Relaxed structures from a DFT study of the reaction Zr* + TaCl5(g) → [1 Ta in Zr's place, with 1 Cl adsorbed]* + ZrCl4(g) at a top Zr atom (originally bonded to 6 O) on bare monoclinic ZrO2(-111)

They can include metastable forms and reference structures, such as a clean host or a free molecule. Learned potentials proposed many of the starting structures, and made any amorphous part.

A slab (ClO72TaZr35), relaxed in r2SCAN+rVV10 with the first 36 atoms held:
109
Lattice="11.9703 0 0 -4.9808 11.1149 0 0 0 27.5" pbc="T T F"
O 8.003 3.232 6
O 2.352 6.937 6
O -3.298 10.642 6
O 10.682 0.442 6.446
O 5.031 4.147 6.446
O -0.619 7.852 6.446
O 4.436 0.532 6.537
O -1.214 4.237 6.537
O 5.106 7.942 6.537
O 8.232 0.659 6.926
Zr 9.528 2.347 6.899
O 2.582 4.364 6.926
Zr 3.877 6.052 6.899
O -3.069 8.069 6.926
Zr -1.773 9.757 6.899
O 1.8 2.027 7.142
O 8.12 5.732 7.142
O 2.47 9.437 7.142
Zr 3.832 2.599 7.155
Zr -1.819 6.304 7.155
Zr 4.501 10.009 7.155
Zr 6.307 0.128 7.431
Zr 0.589 0.353 7.428
Zr 0.657 3.833 7.431
Zr 6.909 4.058 7.428
Zr 6.976 7.538 7.431
Zr 1.258 7.763 7.428
O 5.876 2.143 7.948
O 0.226 5.848 7.948
O 6.546 9.553 7.948
O -0.562 2.257 8.149
O 5.758 5.962 8.149
O 0.108 9.667 8.149
O 8.593 3.098 8.498
O 2.943 6.803 8.498
O -2.708 10.508 8.498
O 3.769 2.953 9.139
O -1.874 6.682 9.139
O 4.45 10.387 9.131
O 6.691 0.222 9.514
O 1.05 3.913 9.507
O 7.37 7.623 9.51
O 0.244 0.305 9.733
O 6.565 4.014 9.731
O 0.915 7.724 9.743
Zr 5.54 2.068 10.047
Zr -0.108 5.782 10.039
O -1.401 4.18 10.142
Zr 6.227 9.47 10.053
O 4.242 0.479 10.207
O 4.92 7.879 10.161
Zr -0.283 2.284 10.264
Zr 6.041 6 10.285
Zr 0.387 9.718 10.313
Zr 8.626 3.625 10.502
Zr 2.971 7.328 10.513
Zr -2.695 11.007 10.536
O 9.762 1.719 10.632
O 4.092 5.428 10.614
O -1.555 9.139 10.612
Zr 8.447 0.121 10.75
Zr 2.796 3.837 10.755
Zr -2.857 7.558 10.778
O 1.744 1.896 11.122
O 8.103 5.604 11.074
O 2.448 9.317 11.08
O 7.31 1.996 11.293
O 1.653 5.69 11.288
O -3.992 9.387 11.302
O 5.169 10.275 11.638
O 4.565 2.951 11.652
O -1.085 6.643 11.657
O -0.276 2.966 12.282
O 6.089 6.563 12.293
O 0.445 10.26 12.334
O 8.993 3.66 12.617
O 3.28 7.349 12.638
O -2.352 11.063 12.668
O 8.157 0.095 12.886
O 2.455 3.76 12.858
O -3.185 7.465 12.901
O 0.143 0.266 13.245
Zr 1.473 1.813 13.385
Zr 7.703 2.099 13.359
Zr 7.777 5.581 13.363
Zr 2.079 5.775 13.362
Zr 2.109 9.268 13.393
Zr -3.551 9.517 13.48
Zr 4.545 3.334 13.623
O 6.582 3.907 13.565
Zr -1.095 6.984 13.63
Zr 5.217 10.733 13.593
O 0.939 7.537 13.685
Ta -1.165 3.571 13.809
O 0.124 5.162 13.846
O 5.807 1.572 13.929
Zr 5.16 7.306 13.892
O 6.459 9.019 13.89
Zr -0.523 10.963 13.976
O -1.532 8.961 14.074
O 9.64 1.821 14.217
O 3.944 5.384 14.243
O 3.357 1.823 14.295
O -2.271 5.329 14.331
O 4.001 9.164 14.331
O 0.186 2.679 14.76
O 6.687 6.399 14.786
O 1.042 10.085 14.827
Cl -3.143 10.787 15.67

A slab (ClO72TaZr35), relaxed in r2SCAN+rVV10 with the first 36 atoms held:
109
Lattice="11.9703 0 0 -4.9808 11.1149 0 0 0 27.5" pbc="T T F"
O 8.003 3.232 6
O 2.352 6.937 6
O -3.298 10.642 6
O 10.682 0.442 6.446
O 5.031 4.147 6.446
O -0.619 7.852 6.446
O 4.436 0.532 6.537
O -1.214 4.237 6.537
O 5.106 7.942 6.537
O 8.232 0.659 6.926
Zr 9.528 2.347 6.899
O 2.582 4.364 6.926
Zr 3.877 6.052 6.899
O -3.069 8.069 6.926
Zr -1.773 9.757 6.899
O 1.8 2.027 7.142
O 8.12 5.732 7.142
O 2.47 9.437 7.142
Zr 3.832 2.599 7.155
Zr -1.819 6.304 7.155
Zr 4.501 10.009 7.155
Zr 6.307 0.128 7.431
Zr 0.589 0.353 7.428
Zr 0.657 3.833 7.431
Zr 6.909 4.058 7.428
Zr 6.976 7.538 7.431
Zr 1.258 7.763 7.428
O 5.876 2.143 7.948
O 0.226 5.848 7.948
O 6.546 9.553 7.948
O -0.562 2.257 8.149
O 5.758 5.962 8.149
O 0.108 9.667 8.149
O 8.593 3.098 8.498
O 2.943 6.803 8.498
O -2.708 10.508 8.498
O 3.763 2.957 9.142
O -1.867 6.692 9.125
O 4.449 10.378 9.141
O 6.698 0.22 9.515
O 1.052 3.906 9.507
O 7.362 7.632 9.507
O 0.254 0.312 9.725
O 6.557 4.01 9.739
O 0.913 7.721 9.747
Zr 5.54 2.075 10.044
Zr 6.21 9.473 10.044
O -1.401 4.177 10.132
Zr -0.09 5.772 10.051
O 4.244 0.473 10.179
O 4.917 7.887 10.197
Zr -0.294 2.292 10.251
Zr 6.037 6.011 10.306
Zr 0.402 9.706 10.306
Zr 8.62 3.625 10.5
Zr 2.956 7.307 10.535
Zr -2.675 11.023 10.516
O 9.749 1.725 10.606
O 4.098 5.424 10.607
O -1.545 9.139 10.649
Zr -2.851 7.534 10.74
Zr 8.447 0.125 10.769
Zr 2.791 3.859 10.777
O 1.73 1.899 11.133
O 8.091 5.607 11.058
O 2.474 9.309 11.086
O 7.308 1.991 11.298
O 1.656 5.682 11.288
O -3.994 9.395 11.295
O -1.152 6.577 11.63
O 4.537 2.915 11.658
O 5.262 10.372 11.66
O -0.299 2.916 12.291
O 6.093 6.571 12.318
O 0.484 10.32 12.298
O 8.998 3.658 12.606
O 3.292 7.335 12.665
O -2.378 11.08 12.651
O 8.163 0.092 12.892
O 2.432 3.775 12.891
O -3.158 7.461 12.87
O 0.807 7.612 13.291
Zr 1.482 1.858 13.354
Zr 7.721 2.097 13.364
Zr 7.755 5.576 13.365
Zr 2.126 9.227 13.406
Zr -3.586 9.486 13.369
O 6.595 3.88 13.546
Zr 2.094 5.809 13.481
Zr 4.55 3.295 13.627
Zr -1.118 7.01 13.593
Zr 5.236 10.726 13.629
O 0.261 0.221 13.661
Ta -1.169 3.595 13.815
O 0.095 5.218 13.807
O 6.478 8.978 13.903
Zr -0.48 10.971 13.904
O 5.817 1.552 13.961
Zr 5.119 7.257 13.961
O 4.124 5.262 14.06
O 9.648 1.841 14.234
O -1.713 9.081 14.236
O -2.28 5.335 14.323
O 4.053 9.216 14.293
O 3.296 1.748 14.355
O 0.209 2.753 14.76
O 6.703 6.38 14.808
O 0.999 10.023 14.806
Cl 2.499 6.999 15.699

A slab (ClO72TaZr35), relaxed in r2SCAN+rVV10 with the first 36 atoms held:
109
Lattice="11.9703 0 0 -4.9808 11.1149 0 0 0 27.5" pbc="T T F"
O 8.003 3.232 6
O 2.352 6.937 6
O -3.298 10.642 6
O 10.682 0.442 6.446
O 5.031 4.147 6.446
O -0.619 7.852 6.446
O 4.436 0.532 6.537
O -1.214 4.237 6.537
O 5.106 7.942 6.537
O 8.232 0.659 6.926
Zr 9.528 2.347 6.899
O 2.582 4.364 6.926
Zr 3.877 6.052 6.899
O -3.069 8.069 6.926
Zr -1.773 9.757 6.899
O 1.8 2.027 7.142
O 8.12 5.732 7.142
O 2.47 9.437 7.142
Zr 3.832 2.599 7.155
Zr -1.819 6.304 7.155
Zr 4.501 10.009 7.155
Zr 6.307 0.128 7.431
Zr 0.589 0.353 7.428
Zr 0.657 3.833 7.431
Zr 6.909 4.058 7.428
Zr 6.976 7.538 7.431
Zr 1.258 7.763 7.428
O 5.876 2.143 7.948
O 0.226 5.848 7.948
O 6.546 9.553 7.948
O -0.562 2.257 8.149
O 5.758 5.962 8.149
O 0.108 9.667 8.149
O 8.593 3.098 8.498
O 2.943 6.803 8.498
O -2.708 10.508 8.498
O 3.769 2.966 9.127
O -1.868 6.681 9.137
O 4.446 10.386 9.144
O 6.696 0.21 9.513
O 1.043 3.916 9.503
O 7.369 7.629 9.511
O 0.247 0.307 9.728
O 6.556 4.009 9.738
O 0.923 7.727 9.736
Zr -0.11 5.775 10.042
Zr 6.206 9.48 10.045
Zr 5.558 2.065 10.056
O 4.246 0.468 10.174
O -1.407 4.185 10.166
O 4.918 7.885 10.167
Zr -0.295 2.296 10.255
Zr 6.054 5.997 10.304
Zr 0.391 9.707 10.29
Zr 8.601 3.603 10.524
Zr 2.975 7.333 10.514
Zr -2.677 11.018 10.513
O 9.761 1.725 10.613
O 4.107 5.427 10.646
O -1.562 9.14 10.616
Zr 2.8 3.84 10.734
Zr 8.439 0.149 10.789
Zr -2.856 7.532 10.765
O 1.722 1.897 11.114
O 8.12 5.594 11.065
O 2.463 9.321 11.092
O 7.313 1.979 11.283
O 1.657 5.698 11.281
O -3.997 9.389 11.304
O 4.47 2.858 11.626
O -1.061 6.671 11.656
O 5.236 10.349 11.672
O -0.268 2.952 12.291
O 6.135 6.644 12.282
O 0.436 10.236 12.308
O 3.272 7.365 12.646
O -2.366 11.076 12.644
O 8.994 3.637 12.655
O 8.128 0.109 12.918
O 2.467 3.773 12.851
O -3.161 7.444 12.883
O 6.463 3.946 13.158
Zr 1.482 1.85 13.346
Zr 7.764 5.521 13.398
Zr 2.069 5.788 13.356
Zr 2.131 9.279 13.388
Zr -3.576 9.479 13.374
Zr 7.715 2.135 13.484
O 0.278 0.203 13.622
Zr 4.529 3.34 13.585
Zr -1.101 7.002 13.631
Zr 5.234 10.736 13.637
O 0.922 7.569 13.695
Ta -1.166 3.554 13.828
O 0.126 5.188 13.81
O 5.753 1.605 13.864
Zr 5.167 7.293 13.884
Zr -0.49 11 13.903
O 9.827 1.695 14.048
O 6.489 8.979 13.95
O 3.938 5.383 14.225
O -1.709 9.087 14.248
O 3.283 1.77 14.347
O -2.222 5.382 14.275
O 4.011 9.174 14.337
O 0.237 2.736 14.765
O 6.649 6.328 14.79
O 1.027 10.11 14.801
Cl 7.931 3.295 15.701

A slab (ClO72TaZr35), relaxed in r2SCAN+rVV10 with the first 36 atoms held:
109
Lattice="11.9703 0 0 -4.9808 11.1149 0 0 0 27.5" pbc="T T F"
O 8.003 3.232 6
O 2.352 6.937 6
O -3.298 10.642 6
O 10.682 0.442 6.446
O 5.031 4.147 6.446
O -0.619 7.852 6.446
O 4.436 0.532 6.537
O -1.214 4.237 6.537
O 5.106 7.942 6.537
O 8.232 0.659 6.926
Zr 9.528 2.347 6.899
O 2.582 4.364 6.926
Zr 3.877 6.052 6.899
O -3.069 8.069 6.926
Zr -1.773 9.757 6.899
O 1.8 2.027 7.142
O 8.12 5.732 7.142
O 2.47 9.437 7.142
Zr 3.832 2.599 7.155
Zr -1.819 6.304 7.155
Zr 4.501 10.009 7.155
Zr 6.307 0.128 7.431
Zr 0.589 0.353 7.428
Zr 0.657 3.833 7.431
Zr 6.909 4.058 7.428
Zr 6.976 7.538 7.431
Zr 1.258 7.763 7.428
O 5.876 2.143 7.948
O 0.226 5.848 7.948
O 6.546 9.553 7.948
O -0.562 2.257 8.149
O 5.758 5.962 8.149
O 0.108 9.667 8.149
O 8.593 3.098 8.498
O 2.943 6.803 8.498
O -2.708 10.508 8.498
O 3.767 2.932 9.143
O -1.863 6.688 9.131
O 4.431 10.376 9.152
O 6.707 0.213 9.527
O 1.046 3.906 9.505
O 7.357 7.631 9.509
O 0.249 0.313 9.728
O 6.55 3.993 9.747
O 0.93 7.733 9.749
Zr -0.108 5.773 10.042
Zr 5.564 2.051 10.06
Zr 6.185 9.495 10.073
O 4.246 0.477 10.196
O -1.401 4.19 10.162
O 4.913 7.871 10.196
Zr -0.302 2.292 10.27
Zr 6.04 5.998 10.275
Zr 0.407 9.72 10.296
Zr 8.606 3.61 10.498
Zr 2.969 7.314 10.522
Zr -2.682 11.021 10.514
O 9.738 1.731 10.578
O 4.078 5.41 10.586
O -1.546 9.146 10.616
Zr 2.801 3.826 10.746
Zr -2.852 7.548 10.735
Zr 8.505 0.114 10.852
O 8.097 5.618 11.025
O 1.706 1.896 11.136
O 2.465 9.319 11.146
O 7.308 1.96 11.344
O 1.629 5.663 11.288
O -3.983 9.392 11.287
O 4.536 2.91 11.674
O -1.081 6.657 11.658
O 5.237 10.331 11.678
O -0.388 2.835 12.333
O 6.055 6.468 12.294
O 0.452 10.279 12.315
O 8.952 3.7 12.562
O 3.242 7.267 12.62
O -2.376 11.06 12.648
O 2.432 3.751 12.86
O -3.177 7.451 12.853
O 8.274 0.135 13.062
Zr 7.76 5.555 13.328
Zr 1.395 1.836 13.359
Zr 7.685 2.155 13.446
Zr 2.023 5.754 13.362
Zr 2.108 9.248 13.402
Zr -3.591 9.479 13.357
O 0.239 0.155 13.605
Zr 4.485 3.289 13.647
O 6.52 3.898 13.558
Zr -1.133 7.014 13.63
O 0.893 7.573 13.65
O 6.454 8.86 13.814
Ta -1.246 3.602 13.875
O 0.076 5.229 13.863
Zr 5.112 7.161 13.912
Zr 5.249 10.523 13.888
Zr -0.508 10.981 13.914
O 5.747 1.575 13.957
O -1.723 9.068 14.239
O 3.899 5.332 14.273
O -2.301 5.395 14.314
O 3.959 8.956 14.331
O 3.248 1.754 14.35
O 9.409 2.344 14.554
O 0.19 2.747 14.752
O 6.687 6.327 14.784
O 1.001 10.067 14.808
Cl 5.444 10.994 16.239
